Relaxed crystal structures

YHSe (P-6m2), relaxed in r2SCAN:
{"group": "P-6m2", "cell": {"a": 3.84, "c": 3.918}, "sites": [["Y", "1a", 0, 0, 0], ["H", "1c", "1/3", "2/3", 0], ["Se", "1f", "2/3", "1/3", 0.5]]}

ZrSeS (P3m1), relaxed in r2SCAN:
{"group": "P3m1", "cell": {"a": 3.75, "c": 6.265}, "sites": [["Zr", "1a", 0, 0, 0], ["S", "1b", "1/3", "2/3", 0.2202], ["Se", "1c", "2/3", "1/3", 0.7422]]}

ZrOSe (P4/nmm), relaxed in r2SCAN:
{"group": "P4/nmm", "origin": 2, "cell": {"a": 3.673, "c": 6.68}, "sites": [["Zr", "2c", 0.25, 0.25, 0.1838], ["O", "2a", 0.75, 0.25, 0], ["Se", "2c", 0.25, 0.25, 0.6311]]}

LuHSe (P-6m2), relaxed in r2SCAN:
{"group": "P-6m2", "cell": {"a": 3.746, "c": 3.841}, "sites": [["Lu", "1a", 0, 0, 0], ["H", "1c", "1/3", "2/3", 0], ["Se", "1f", "2/3", "1/3", 0.5]]}

HfSeS (R-3m), relaxed in r2SCAN:
{"group": "R-3m", "cell": {"a": 3.707, "c": 38.689}, "sites": [["Hf", "6c", 0, 0, 0.7464], ["S", "6c", 0, 0, 0.3775], ["Se", "6c", 0, 0, 0.1211]]}
